Relaxed structures: amorphous SiO2/HfO2 with an oxide layer of 50% C and 50% Cs

Each slab has the added oxide between SiO2 below and HfO2 above. Learned potentials melted, quenched and relaxed it. DFT then relaxed only its middle, for up to 12 steps.

A slab (C4Cs4Hf24O106Si24), relaxed in r2SCAN:
162
Lattice="10.5 0 0 0 10.5 0 0 0 30" pbc="T T F"
O 2.804 2.815 5.093
O 8.186 3.61 5.074
O 5.684 2.677 5.24
O 4.209 0.537 5.304
O 9.304 6.249 5.331
O 0.268 4.088 5.414
O 7.726 0.898 5.458
O 0.856 7.983 5.516
Si 4.201 2.12 5.666
Si 7.235 2.443 5.749
Si 9.264 4.665 5.747
O 6.186 9.282 5.737
O 3.549 8.567 5.824
O 8.827 8.846 5.757
Si 1.425 3.113 5.985
Si 9.853 7.605 6.067
Si 4.667 9.713 6.125
Si 7.643 9.903 6.15
O 0.707 1.694 6.378
Si 2.077 8.446 6.499
O 1.689 9.894 7.104
O 4.124 2.274 7.272
O 8.797 4.752 7.302
O 7.365 2.613 7.371
O 1.978 3.761 7.37
Si 0.971 0.713 7.661
O 2.145 7.383 7.732
O 10.065 7.369 7.693
O 4.688 10.034 7.713
O 7.71 10.076 7.76
Si 2.926 2.761 8.239
Si 7.881 3.848 8.289
O 10.11 0.345 8.424
O 1.993 1.491 8.669
Si 0.854 7.152 8.696
O 6.595 4.559 8.93
Si 8.641 10.457 9.015
Si 4.69 10.058 9.301
O 3.526 3.606 9.443
O 0.924 5.705 9.438
O 8.916 3.434 9.451
O 4.653 1.074 9.887
O 7.884 1.087 9.915
O 0.814 8.205 9.945
O 3.425 9.297 9.996
O 5.979 9.346 10.01
O 6.154 6.78 10.105
O 8.808 9.234 10.059
Si 6.471 5.243 10.391
Si 8.972 3.857 11.011
Si 3.765 3.954 10.988
Si 1.065 5.292 11.012
Si 6.056 8.076 11.034
O 5.222 4.608 11.188
O 7.89 5.07 11.171
O 0.008 4.143 11.371
O 2.564 4.904 11.441
Si 4.64 1.322 11.503
Si 7.687 1.349 11.515
Si 0.781 8.076 11.571
Si 3.532 9.13 11.625
Si 8.606 9.156 11.673
O 6.155 1.603 11.94
O 3.727 2.597 11.869
O 4.693 8.034 11.921
O 8.517 2.645 11.952
O 0.694 6.526 11.963
O 7.367 8.168 11.96
O 2.116 8.706 12.216
O 4.003 0.047 12.261
O 8.25 0.084 12.321
O 10.015 8.734 12.295
O 6.341 5.688 13.744
C 5.246 5.464 14.065
O 4.137 5.113 14.193
Cs 2.537 2.63 15.623
O 9.291 2.929 15.686
O 6.865 8.11 15.666
O 5.224 6.663 16.134
C 5.862 7.766 16.33
Cs 7.595 0.366 16.418
Cs 2.241 7.086 16.451
C 10.123 3.081 16.612
Cs 7.926 5.439 16.554
O 3.026 10.085 16.72
O 0.207 4.226 16.886
O 10.48 1.974 17.297
O 5.417 8.581 17.298
O 4.402 1.231 17.467
C 3.676 0.152 17.595
O 3.719 10.162 18.875
O 6.411 3.44 19.049
O 6.44 6.752 19.097
O 1.153 6.937 19.099
O 9.194 6.886 19.13
O 1.08 10.342 19.143
O 9.092 10.307 19.139
O 1.154 3.407 19.237
O 3.918 3.494 19.188
O 9.162 3.478 19.183
O 3.93 6.799 19.167
O 6.255 10.463 19.192
Hf 5.299 8.517 19.306
Hf 10.493 1.661 19.404
Hf 5.254 1.786 19.439
Hf 0.003 5.109 19.505
Hf 5.221 5.135 19.594
Hf 10.445 8.638 19.589
Hf 7.835 6.854 20.643
Hf 7.752 10.411 20.642
Hf 2.551 3.393 20.671
Hf 7.84 3.393 20.665
Hf 2.572 6.911 20.66
Hf 2.508 10.359 20.66
O 6.732 8.595 20.797
O 1.459 1.605 20.892
O 6.697 1.704 20.905
O 1.45 5.183 20.933
O 3.976 1.551 21.009
O 6.691 5.111 20.99
O 1.408 8.638 20.993
O 3.972 8.694 21.018
O 9.217 1.641 21.071
O 9.252 5.163 21.123
O 3.967 5.155 21.17
O 9.213 8.62 21.152
O 2.822 3.385 22.787
O 8.073 3.393 22.79
O 2.828 6.891 22.786
O 8.076 6.89 22.792
O 2.826 10.397 22.791
O 8.077 10.39 22.791
O 0.101 3.391 22.987
O 5.351 3.388 22.984
O 0.103 6.889 22.98
O 5.354 6.891 22.988
O 0.103 10.39 22.988
O 5.355 10.391 22.982
Hf 4.236 1.639 23.274
Hf 9.489 1.64 23.275
Hf 4.24 5.139 23.27
Hf 9.487 5.14 23.275
Hf 4.241 8.642 23.272
Hf 9.489 8.639 23.275
Hf 1.574 3.389 24.374
Hf 6.822 3.389 24.375
Hf 1.575 6.888 24.37
Hf 6.826 6.889 24.378
Hf 1.575 10.39 24.376
Hf 6.824 10.39 24.374
O 8.116 1.642 24.745
O 2.869 5.139 24.74
O 8.119 5.141 24.75
O 2.869 8.642 24.742
O 8.119 8.64 24.748
O 0.426 1.64 24.802
O 2.868 1.641 24.75
O 5.675 1.639 24.801
O 0.428 5.142 24.8
O 5.677 5.14 24.799
O 0.428 8.637 24.801
O 5.678 8.643 24.802

A slab (C4Cs4Hf24O106Si24), relaxed in r2SCAN:
162
Lattice="10.5 0 0 0 10.5 0 0 0 30" pbc="T T F"
O 7.322 1.73 5.07
O 6.641 9.567 5.15
O 9.236 10.458 5.179
O 7.495 7.1 5.336
O 0.609 8.67 5.295
O 7.77 4.581 5.388
O 1.306 0.767 5.538
Si 7.697 0.242 5.622
O 10.034 6.24 5.601
O 4.83 7.526 5.738
O 2.22 6.694 5.795
Si 0.179 10.134 5.833
Si 6.352 8.117 5.882
O 3.028 2.708 6.009
Si 7.357 3.101 5.976
Si 8.454 5.959 5.978
O 4.219 4.967 6.098
Si 0.727 7.261 6.096
Si 3.73 6.478 6.362
O 5.844 3.1 6.594
Si 1.938 1.7 6.711
Si 4.263 3.494 6.765
O 8.655 2.882 6.905
O 7.672 0.173 7.256
O 0.671 2.4 7.511
O 6.643 8.289 7.465
O 0.143 10.117 7.464
O 8.443 6.073 7.611
O 0.541 7.594 7.696
O 2.887 0.908 7.797
O 3.634 6.554 7.96
Si 9.725 2.888 8.093
Si 7.491 9.409 8.265
O 3.903 3.24 8.357
Si 0.024 8.908 8.544
O 10.012 4.357 8.727
O 8.923 8.771 8.736
Si 3.67 1.739 8.942
Si 8.607 5.196 8.936
O 5.101 1.044 9.096
O 7.464 4.015 9.206
O 9.136 2.079 9.42
Si 3.755 6.675 9.529
O 6.893 9.823 9.683
O 3.852 8.261 9.908
O 0.85 9.236 9.886
O 2.528 5.859 10.244
O 5.117 6.034 10.166
Si 5.996 0.491 10.303
Si 7.97 2.861 10.287
O 8.546 6.104 10.269
O 2.927 1.716 10.352
O 6.902 1.754 10.809
Si 4.157 8.88 11.392
O 5.084 10.218 11.397
Si 1.166 9.578 11.452
O 8.441 3.807 11.558
O 0.985 0.712 11.721
Si 2.111 1.955 11.729
O 1.8 3.585 11.671
Si 2.396 5.115 11.698
Si 8.232 5.436 11.735
Si 5.187 6.112 11.795
O 2.685 9.268 11.928
O 6.685 5.678 12.243
O 4.885 7.673 12.234
O 3.932 5.182 12.337
O 0.23 8.503 12.275
O 1.373 6.037 12.552
O 9.247 6.218 12.72
O 3.026 1.816 13.047
Si 0.155 7.008 13.001
O 6.715 1.911 13.751
C 3.136 0.86 14.089
O 4.226 0.323 14.192
Cs 8.851 10.17 14.338
C 6.139 2.71 14.362
O 0.12 7.31 14.591
O 2.089 0.753 14.78
O 10.106 3.149 14.856
O 5.559 3.534 14.943
O 2.294 7.57 15.181
C 1.185 8.069 15.232
C 9.685 2.352 15.7
Cs 2.279 4.111 15.662
O 0.743 9.133 15.729
Cs 5.41 9.016 16.026
O 8.442 2.301 16.11
O 10.438 1.446 16.308
Hf 1.718 0.317 16.953
O 3.392 1.442 17.06
Cs 8.433 5.121 17.056
O 8.271 9.931 17.147
O 2.743 9.236 17.547
Hf 8.836 1.401 18.074
O 9.976 7.179 18.416
O 0.071 10.272 18.383
O 9.97 2.987 18.487
O 4.794 3.622 18.612
Hf 9.03 8.922 18.65
O 4.859 6.813 18.691
O 5.11 10.306 18.711
O 1.695 1.463 18.832
O 7.267 2.397 18.796
O 1.542 5.109 18.791
Hf 3.723 1.647 19.005
Hf 3.716 8.673 19.16
Hf 3.51 5.134 19.29
O 7.341 8.31 19.606
O 8.282 0.167 19.705
O 7.293 5.178 19.822
Hf 0.754 3.371 19.939
O 2.581 7.148 19.881
O 2.813 3.319 20.046
Hf 6.262 3.475 20.047
Hf 0.62 6.71 19.964
O 2.888 10.235 20.134
Hf 6.237 6.776 20.228
Hf 6.389 10.277 20.226
Hf 0.93 0.012 20.256
O 5.266 1.607 20.64
O 10.423 8.672 20.586
O 10.332 5.049 20.744
O 10.451 1.65 20.802
O 4.864 5.16 20.789
O 5.117 8.623 20.77
O 1.044 3.364 22.39
O 6.292 3.369 22.383
O 1.045 6.87 22.389
O 6.293 6.865 22.381
O 1.045 10.366 22.393
O 6.294 10.366 22.383
O 3.763 3.367 22.575
O 9.017 3.368 22.582
O 3.767 6.867 22.582
O 9.016 6.87 22.577
O 3.766 10.369 22.576
O 9.019 10.367 22.583
Hf 4.883 1.619 22.862
Hf 10.134 1.618 22.875
Hf 4.88 5.116 22.864
Hf 10.13 5.12 22.868
Hf 4.883 8.619 22.862
Hf 10.135 8.617 22.873
Hf 2.296 3.365 23.972
Hf 7.544 3.367 23.969
Hf 2.296 6.867 23.973
Hf 7.543 6.866 23.968
Hf 2.301 10.366 23.974
Hf 7.546 10.365 23.969
O 6.25 1.619 24.336
O 0.999 5.121 24.341
O 6.246 5.117 24.34
O 1.004 8.616 24.348
O 6.251 8.618 24.337
O 1.002 1.618 24.35
O 3.446 1.617 24.392
O 8.691 1.617 24.395
O 3.441 5.113 24.393
O 8.689 5.119 24.392
O 3.447 8.62 24.392
O 8.692 8.615 24.396

A slab (C4Cs4Hf24O106Si24), relaxed in r2SCAN:
162
Lattice="10.5 0 0 0 10.5 0 0 0 30" pbc="T T F"
O 9.89 1.242 5.027
O 2.17 0.05 5.068
O 4.675 0.869 5.093
O 7.197 1.579 5.27
O 4.207 8.718 5.43
O 5.341 3.475 5.548
Si 0.76 0.581 5.721
Si 3.661 10.243 5.698
Si 5.706 1.906 5.813
O 4.379 6.017 5.807
O 2.787 3.875 5.91
Si 8.631 1.666 6.021
Si 4.265 4.461 6.262
Si 4.683 7.5 6.42
O 0.191 9.733 6.427
O 1.183 1.843 6.646
O 8.65 3.185 6.61
O 0.354 4.46 6.578
O 6.298 7.531 6.682
Si 1.56 3.396 6.857
O 8.454 5.859 6.985
Si 9.352 4.511 7.214
O 8.646 0.603 7.263
O 3.704 10.429 7.323
O 5.608 1.663 7.43
Si 7.62 7.162 7.569
O 8.622 8.437 7.566
Si 9.533 9.768 7.57
O 3.813 7.754 7.776
O 4.452 4.374 7.887
Si 4.726 0.668 8.353
O 2.054 3.38 8.403
O 9.582 4.357 8.81
Si 3.616 3.349 8.888
O 10.232 10.121 9.019
O 7.058 6.932 9.086
O 3.871 1.754 9.166
Si 3.274 7.313 9.24
O 5.609 10.194 9.271
O 2.601 5.867 9.645
O 2.047 8.322 9.64
O 10.294 6.766 9.824
Si 9.867 5.191 10.167
O 4.579 7.349 10.171
O 4.141 3.918 10.271
Si 6.165 7.141 10.433
Si 0.07 0.014 10.578
Si 0.819 7.78 10.588
O 1.558 0.619 10.895
O 0.705 4.542 10.887
Si 5.706 10.025 10.897
O 7.622 3.017 11.066
O 8.628 5.241 11.15
Si 2.036 5.431 11.146
O 9.356 0.915 11.207
O 6.453 8.584 11.177
O 0.044 9.017 11.284
O 6.348 5.903 11.435
O 4.195 10.215 11.454
O 6.717 0.592 11.564
Si 7.974 1.608 11.757
Si 4.137 3.575 11.839
Si 7.191 4.48 11.811
O 1.53 6.876 11.767
Si 2.841 0.596 11.99
O 3.462 2.134 12.151
O 3.022 4.761 12.26
O 5.623 3.756 12.386
O 8.096 1.854 13.385
O 7.833 4.486 13.351
O 2.439 10.475 13.375
O 0.706 2.654 13.517
Cs 8.829 7.324 13.586
C 0.553 3.793 13.693
O 0.425 4.931 13.869
Cs 3.621 7.642 13.869
Si 7.853 3.193 14.326
Cs 5.094 0.718 14.715
O 6.439 8.427 15.207
O 6.529 3.139 15.267
Cs 0.453 0.232 15.415
O 0.948 7.261 15.362
O 8.963 3.29 15.526
O 3.072 2.943 16.048
C 3.407 4.058 16.041
O 3.729 5.17 16.036
C 6.088 8.434 16.394
C 0.789 7.065 16.561
O 4.879 8.819 16.789
Hf 7.538 3.377 17.033
O 0.672 5.861 17.092
O 0.727 8.084 17.399
O 6.84 8.103 17.409
O 6.679 1.764 17.7
O 6.441 4.858 17.692
O 9.072 3.672 18.628
Hf 0.156 5.08 18.899
O 4.096 6.809 18.913
Hf 5.36 8.556 18.858
O 4.182 10.363 18.934
O 9.262 6.742 18.975
O 9.61 10.08 19
O 4.621 3.241 19.209
Hf 5.612 1.336 19.287
Hf 5.467 5.216 19.326
Hf 0.048 8.362 19.283
O 1.722 4.02 19.352
O 6.646 9.944 19.646
O 1.135 6.545 19.921
O 6.428 7.085 19.876
O 1.758 8.87 20.25
O 1.939 1.502 20.364
O 7.168 1.754 20.459
Hf 3.037 3.147 20.507
O 7.045 4.736 20.533
Hf 8.42 10.456 20.495
Hf 8.505 3.231 20.556
Hf 8.163 6.557 20.604
Hf 2.955 6.979 20.562
Hf 2.99 10.405 20.588
O 9.621 4.982 20.991
O 3.999 5.137 21.001
O 9.23 8.47 21.016
O 4.251 8.559 21.003
O 4.415 1.471 21.088
O 9.587 1.573 21.082
O 3.094 3.287 22.694
O 8.345 3.28 22.69
O 3.087 6.796 22.698
O 8.339 6.79 22.691
O 3.085 10.293 22.695
O 8.335 10.291 22.688
O 0.372 3.288 22.882
O 5.622 3.288 22.882
O 0.365 6.79 22.889
O 5.614 6.791 22.892
O 0.363 10.291 22.889
O 5.613 10.289 22.89
Hf 4.501 1.54 23.177
Hf 9.751 1.54 23.174
Hf 4.505 5.037 23.178
Hf 9.756 5.036 23.173
Hf 4.498 8.542 23.183
Hf 9.75 8.541 23.175
Hf 1.838 3.288 24.276
Hf 7.089 3.285 24.273
Hf 1.836 6.79 24.28
Hf 7.089 6.788 24.275
Hf 1.834 10.291 24.279
Hf 7.086 10.289 24.275
O 8.379 1.535 24.648
O 3.133 5.039 24.647
O 8.384 5.035 24.641
O 8.38 8.54 24.645
O 0.687 1.543 24.704
O 3.129 1.541 24.651
O 5.939 1.541 24.703
O 0.692 5.037 24.702
O 5.945 5.036 24.703
O 0.687 8.541 24.702
O 3.128 8.546 24.655
O 5.94 8.539 24.705

A slab (C4Cs4Hf24O106Si24), relaxed in r2SCAN:
162
Lattice="10.5 0 0 0 10.5 0 0 0 30" pbc="T T F"
O 2.688 8.373 5.016
O 8.114 7.74 5.113
O 5.634 8.903 5.055
O 8.917 5.226 5.348
O 0.233 7.231 5.337
O 9.83 2.774 5.56
O 2.514 5.866 5.686
Si 4.132 8.754 5.717
O 1.936 1.716 5.836
O 7.098 3.295 5.764
Si 9.237 6.753 5.776
Si 1.753 7.309 5.863
Si 7.04 8.724 5.86
O 4.581 2.198 6.025
O 4.945 4.82 6.006
Si 8.638 3.799 6.061
O 7.721 10.191 6.079
O 3.812 10.216 6.325
O 10.269 0.332 6.432
Si 0.407 1.832 6.387
Si 5.612 3.394 6.429
Si 3.354 1.25 6.537
Si 3.883 5.871 6.581
O 4.424 7.41 6.606
Si 8.854 0.055 7.191
O 9.16 6.843 7.399
O 6.888 8.104 7.381
O 1.863 7.658 7.483
O 8.757 3.938 7.688
O 0.353 2.418 7.926
O 8.46 1.379 8.041
O 5.71 3.415 8.034
O 3.043 1.366 8.105
O 3.432 5.638 8.136
O 9.001 9.326 8.236
Si 8.254 7.881 8.253
Si 9.342 2.672 8.519
Si 2.546 6.866 8.761
Si 5.261 3.551 9.557
O 1.316 6.268 9.633
Si 3.068 1.621 9.678
O 8.013 7.338 9.74
O 3.468 7.735 9.814
O 3.717 3.115 9.87
O 9.257 2.903 10.107
O 5.579 5.047 10.107
O 4.068 0.545 10.369
O 1.64 1.393 10.428
O 6.211 2.524 10.383
O 0.184 8.553 10.37
O 9.129 0.405 10.868
Si 0.743 7.096 10.898
Si 8.435 7.093 11.293
Si 9.201 1.951 11.424
O 9.895 6.348 11.447
Si 9.861 9.549 11.375
Si 3.563 7.713 11.466
Si 5.796 5.471 11.66
O 7.226 6.223 11.93
O 2.019 7.324 11.909
Si 4.125 0.298 11.972
Si 1.291 1.044 12.02
Si 6.297 2.489 11.998
O 4.593 6.535 12.003
O 8.695 8.567 11.993
O 4.074 9.151 12.095
O 0.081 2.13 12.289
O 7.886 2.283 12.335
O 0.575 10.103 12.31
O 5.393 1.213 12.526
O 5.809 4.016 12.482
O 2.789 0.984 12.665
Cs 2.275 3.833 14.831
O 0.768 1.276 14.888
O 4.236 0.011 15.117
O 0.838 6.479 15.184
C 4.508 1.156 15.254
O 4.816 2.298 15.286
Cs 9.738 9.021 15.369
O 7.07 10.169 15.654
C 1.014 1.244 16.135
Cs 8.663 2.824 16.112
Cs 3.93 7.436 16.253
C 0.973 6.453 16.454
O 2.13 1.583 16.681
C 6.468 10.009 16.731
O 0.067 0.904 16.974
O 1.121 5.297 17.059
O 1.046 7.59 17.099
O 6.219 8.814 17.231
O 5.987 0.544 17.378
O 10.467 3.049 18.762
Hf 1.114 1.222 18.887
O 7.749 3.011 18.908
O 5.295 6.355 18.857
O 7.776 6.377 18.942
O 10.44 9.8 18.898
O 2.465 9.923 18.853
O 2.446 2.967 18.97
O 5.267 3.052 18.951
O 2.55 6.47 18.988
O 10.499 6.428 19.086
O 7.567 9.963 19.135
Hf 6.524 1.344 19.23
Hf 1.172 4.72 19.22
Hf 1.103 8.149 19.241
Hf 6.599 8.061 19.165
Hf 6.404 4.704 19.422
O 4.919 8.434 20.212
O 4.925 1.005 20.359
Hf 3.777 2.939 20.421
Hf 9.162 2.95 20.429
Hf 3.854 6.483 20.434
O 10.238 1.204 20.479
Hf 9.116 6.419 20.522
Hf 9.115 9.944 20.461
Hf 3.579 9.984 20.498
O 10.255 4.643 20.752
O 4.966 4.73 20.805
O 10.203 8.201 20.788
O 2.419 1.212 20.891
O 7.712 1.295 20.926
O 2.468 4.714 20.886
O 7.668 8.112 20.917
O 2.433 8.197 20.931
O 7.708 4.69 20.956
O 8.845 2.949 22.597
O 3.593 2.957 22.595
O 3.599 6.449 22.595
O 8.848 6.452 22.595
O 3.598 9.947 22.598
O 8.847 9.949 22.597
O 1.068 2.95 22.792
O 6.318 2.951 22.791
O 1.074 6.452 22.787
O 6.323 6.452 22.794
O 6.322 9.95 22.789
O 1.072 9.951 22.793
Hf 2.184 1.201 23.081
Hf 7.436 1.201 23.081
Hf 2.187 4.702 23.079
Hf 7.435 4.701 23.081
Hf 2.191 8.202 23.081
Hf 7.44 8.201 23.082
Hf 10.098 2.949 24.181
Hf 4.848 2.951 24.179
Hf 4.853 6.45 24.181
Hf 10.105 6.451 24.176
Hf 4.855 9.949 24.179
Hf 10.102 9.948 24.181
O 3.558 1.206 24.55
O 0.748 1.2 24.608
O 5.998 1.199 24.604
O 8.807 1.202 24.554
O 0.749 4.701 24.602
O 3.555 4.704 24.555
O 5.997 4.699 24.605
O 8.808 4.704 24.552
O 0.755 8.199 24.604
O 3.564 8.2 24.555
O 6.005 8.202 24.606
O 8.814 8.202 24.555

A slab (C4Cs4Hf24O106Si24), relaxed in r2SCAN:
162
Lattice="10.5 0 0 0 10.5 0 0 0 31" pbc="T T F"
O 8.064 9.692 5.454
O 6.904 7.275 5.695
O 8.141 2.042 5.895
O 1.685 6.778 5.965
O 9.667 7.594 5.969
O 1.143 9.414 5.958
O 4.306 6.373 6.091
Si 8.178 8.204 6.159
O 1.596 1.596 6.272
O 2.412 4.269 6.333
Si 8.206 0.493 6.448
Si 0.683 7.931 6.492
O 10.346 3.455 6.647
Si 2.838 5.842 6.618
Si 5.647 7.048 6.747
Si 0.858 0.258 6.84
Si 1.409 3.101 6.905
O 9.749 0.4 6.963
Si 8.802 3.103 6.971
O 8.108 4.556 7.146
O 6.993 0.261 7.543
O 5.395 8.51 7.476
O 7.948 8.412 7.779
O 6.148 6.028 7.895
O 0.767 7.976 8.123
O 2.857 6.079 8.212
Si 6.639 9.309 8.212
O 8.52 2.298 8.368
O 1.36 10.481 8.363
O 1.627 2.932 8.492
Si 7.375 5.182 8.464
Si 0.899 9.18 9.214
O 6.852 3.969 9.398
O 8.567 5.855 9.406
Si 7.699 2.49 9.792
Si 3.103 5.87 9.789
O 9.892 9.312 9.769
O 6.312 9.502 9.78
Si 2.082 3.149 10
O 3.23 4.285 10.088
O 4.44 6.615 10.288
O 8.409 0.905 10.423
O 6.217 2.017 10.49
O 1.889 9.179 10.496
O 1.832 6.439 10.633
O 2.644 1.796 10.707
O 8.714 3.226 10.856
O 0.842 3.626 10.945
Si 8.435 6.12 10.998
O 6.989 6.849 11.017
Si 9.197 10.158 10.953
Si 6.503 9.491 11.397
O 9.835 6.85 11.459
Si 5.457 6.902 11.498
O 8.085 9.194 11.706
Si 0.885 6.647 11.916
Si 5.984 1.82 12.048
O 5.389 8.445 11.978
Si 1.413 9.554 12.004
O 10.46 10.303 12.04
Si 2.902 1.645 12.296
O 8.195 5.156 12.332
O 6.185 0.254 12.359
Si 8.415 3.549 12.369
O 4.448 2.056 12.636
Si 0.782 3.738 12.562
O 2.49 0.09 12.705
O 5.056 5.849 12.687
O 1.311 8.051 12.717
O 7.078 2.74 12.923
O 1.015 5.336 12.902
O 1.946 2.715 13.122
O 9.829 3.291 13.184
C 5.122 6.058 14.036
O 5.815 7.029 14.43
Cs 8.564 7.877 14.403
O 4.397 5.283 14.717
Cs 5.006 2.592 15.629
Cs 3.292 8.01 15.568
O 0.331 6.786 16.437
O 5.136 10.196 16.831
O 7.308 9.511 16.853
C 6.247 10.108 17.316
C 10.329 7.292 17.439
O 9.694 8.447 17.389
Cs 0.362 3.668 18.345
O 5.508 4.302 18.308
O 5.605 6.593 18.343
O 6.557 0.202 18.492
O 10.393 6.719 18.615
Hf 8.6 9.642 18.587
C 5.208 5.464 18.72
O 9.733 0.673 18.94
O 4.54 5.489 19.892
O 7.304 8.839 20.108
O 1.771 1.708 20.162
O 4.58 1.937 20.155
O 1.756 5.627 20.222
O 1.861 8.949 20.212
O 9.808 8.913 20.185
O 7.112 2.001 20.323
O 4.726 8.99 20.262
Hf 0.611 0.144 20.449
O 7.028 5.425 20.383
Hf 5.719 0.287 20.539
Hf 5.768 3.597 20.49
Hf 0.665 7.255 20.461
Hf 5.783 7.261 20.556
O 9.4 3.68 21.395
Hf 3.022 2.002 21.684
O 9.541 6.946 21.681
O 9.547 0.35 21.787
Hf 8.398 2.026 21.829
O 4.286 3.787 21.802
Hf 8.356 5.307 21.83
Hf 2.935 5.362 21.773
Hf 8.452 8.898 21.791
Hf 3.219 8.959 21.774
O 4.276 7.094 21.873
O 4.245 0.253 21.978
O 1.736 0.131 22.244
O 7.009 0.078 22.17
O 7.024 7.318 22.226
O 1.832 3.678 22.297
O 6.959 3.655 22.286
O 1.752 7.257 22.257
O 2.904 1.94 23.894
O 8.159 1.937 23.902
O 2.908 5.436 23.894
O 8.159 5.43 23.899
O 2.904 8.933 23.893
O 8.153 8.939 23.901
O 0.38 1.94 24.098
O 5.629 1.936 24.087
O 0.38 5.439 24.091
O 5.632 5.436 24.096
O 0.373 8.936 24.086
O 5.628 8.939 24.096
Hf 1.489 0.186 24.374
Hf 6.744 0.188 24.385
Hf 1.495 3.69 24.379
Hf 6.746 3.685 24.382
Hf 1.493 7.19 24.376
Hf 6.742 7.187 24.382
Hf 4.156 1.935 25.478
Hf 9.407 1.937 25.489
Hf 4.156 5.435 25.482
Hf 9.409 5.436 25.484
Hf 4.153 8.936 25.481
Hf 9.407 8.935 25.483
O 2.857 0.186 25.847
O 0.052 0.182 25.902
O 5.298 0.191 25.906
O 8.11 0.19 25.861
O 0.054 3.691 25.907
O 2.858 3.691 25.857
O 5.3 3.682 25.901
O 8.11 3.686 25.86
O 0.055 7.189 25.904
O 2.86 7.188 25.851
O 5.302 7.185 25.906
O 8.113 7.186 25.852

A slab (C4Cs4Hf24O106Si24), relaxed in r2SCAN:
162
Lattice="10.5 0 0 0 10.5 0 0 0 31" pbc="T T F"
O 3.106 8.949 5.465
O 0.48 10.253 5.494
O 5.95 8.423 5.617
O 4.925 0.256 5.946
Si 4.584 9.181 6.143
O 8.492 9.428 6.053
O 8.967 1.576 6.195
Si 1.683 9.349 6.188
O 7.892 6.78 6.291
Si 9.61 0.079 6.373
Si 7.364 8.308 6.461
O 0.907 7.991 6.582
O 6.48 2.259 6.709
O 8.209 4.13 6.885
O 10.202 5.732 7.004
Si 5.309 1.259 7.15
Si 8.014 2.541 7.117
Si 8.597 5.654 7.235
O 3.987 2.076 7.518
O 2.145 10.183 7.5
Si 0.682 6.831 7.66
O 4.511 8.769 7.737
O 10.131 0.107 7.93
O 2.105 6.207 8.032
O 7.072 8.589 8.044
O 5.833 0.377 8.413
Si 1.116 0.447 8.493
O 1.533 2.036 8.478
O 8.243 2.182 8.689
Si 3.064 2.583 8.716
Si 5.747 9.278 8.683
O 3.358 4.165 8.784
O 8.265 6.064 8.785
O 0.012 7.313 9.065
Si 2.675 5.5 9.351
Si 9.189 6.806 9.889
O 1.278 0.066 10.019
Si 8.977 2.076 10.151
O 3.792 6.366 10.209
O 5.638 9.085 10.254
O 2.884 2.098 10.355
O 0.063 2.516 10.36
O 1.481 5.18 10.423
O 8.644 8.093 10.707
Si 1.375 1.543 10.774
O 9.066 0.597 10.87
O 9.318 5.646 11.004
O 8.042 2.923 11.149
O 5.049 2.876 11.492
Si 3.936 6.607 11.839
Si 5.598 9.223 11.864
Si 1.591 5.213 12.06
O 5.09 0.209 12.342
Si 9.875 0.562 12.325
O 0.975 0.994 12.257
O 4.615 7.998 12.283
Si 8.54 8.428 12.306
O 2.497 3.908 12.424
O 2.422 6.563 12.427
Si 4.107 3.761 12.53
O 4.683 5.296 12.508
O 7.037 8.984 12.542
Si 9.237 5.561 12.624
Si 5.359 1.777 12.687
Si 8.128 2.823 12.783
O 9.619 9.54 12.802
O 0.281 5.181 12.979
O 8.804 7.046 13.13
O 9.311 1.798 13.224
O 8.305 4.376 13.177
O 6.817 2.03 13.305
O 4.334 2.607 13.715
O 7.766 5.503 15.703
O 8.768 10.267 15.769
O 8.458 3.386 15.965
Cs 0.353 1.815 16.141
C 7.871 4.436 16.371
O 1.491 4.671 16.618
Cs 6.196 1.657 16.692
Cs 9.94 7.033 16.724
Cs 5.695 7.228 16.756
O 2.4 7.375 16.834
C 2.573 4.722 17.023
C 8.854 9.97 16.985
O 3.689 4.664 17.361
O 10.047 9.874 17.542
O 7.287 4.404 17.578
C 2.49 8.205 17.749
O 7.756 9.729 17.663
O 3.445 9.095 17.775
O 1.652 8.211 18.785
O 5.594 0.482 19.436
O 2.06 3.13 19.403
O 5.517 3.203 19.422
O 9.192 3.193 19.439
O 5.678 8.475 19.44
O 2.09 0.256 19.518
O 2.077 5.614 19.522
O 5.524 5.696 19.5
O 9.181 5.669 19.491
O 9.053 8.408 19.513
O 9.062 0.459 19.619
Hf 7.359 4.386 19.651
Hf 0.208 9.691 19.664
Hf 3.989 9.744 19.708
Hf 7.389 9.623 19.81
Hf 0.345 4.325 19.93
Hf 3.844 4.356 19.893
O 3.691 8.163 20.931
Hf 2.078 1.715 20.974
Hf 5.603 1.828 20.988
Hf 9.084 1.838 21.026
Hf 2.045 6.98 21.003
Hf 9.079 7.029 20.989
Hf 5.607 7.053 20.964
O 7.335 2.953 21.147
O 0.444 8.191 21.087
O 0.376 2.93 21.346
O 3.807 2.921 21.286
O 7.338 8.172 21.291
O 0.342 0.403 21.421
O 3.865 0.409 21.428
O 7.342 5.657 21.373
O 7.285 0.425 21.456
O 0.34 5.647 21.491
O 3.831 5.656 21.476
O 2.082 1.553 23.118
O 5.583 1.552 23.121
O 9.083 1.554 23.121
O 2.084 6.805 23.127
O 5.583 6.801 23.124
O 9.086 6.805 23.124
O 2.087 4.277 23.316
O 5.585 4.274 23.318
O 9.086 4.277 23.321
O 2.086 9.525 23.319
O 5.586 9.524 23.316
O 9.085 9.525 23.318
Hf 0.334 0.14 23.602
Hf 3.837 0.138 23.601
Hf 7.337 0.14 23.604
Hf 0.336 5.392 23.608
Hf 3.836 5.391 23.606
Hf 7.336 5.389 23.606
Hf 2.086 2.802 24.703
Hf 5.585 2.802 24.707
Hf 9.085 2.802 24.707
Hf 2.084 8.055 24.711
Hf 5.585 8.053 24.708
Hf 9.085 8.054 24.708
O 0.335 1.507 25.074
O 3.835 1.506 25.072
O 7.336 1.506 25.078
O 0.338 3.947 25.131
O 3.835 3.948 25.131
O 7.334 3.948 25.133
O 0.334 6.759 25.082
O 3.837 6.757 25.08
O 7.336 6.757 25.077
O 0.334 9.201 25.131
O 3.836 9.199 25.132
O 7.333 9.199 25.132
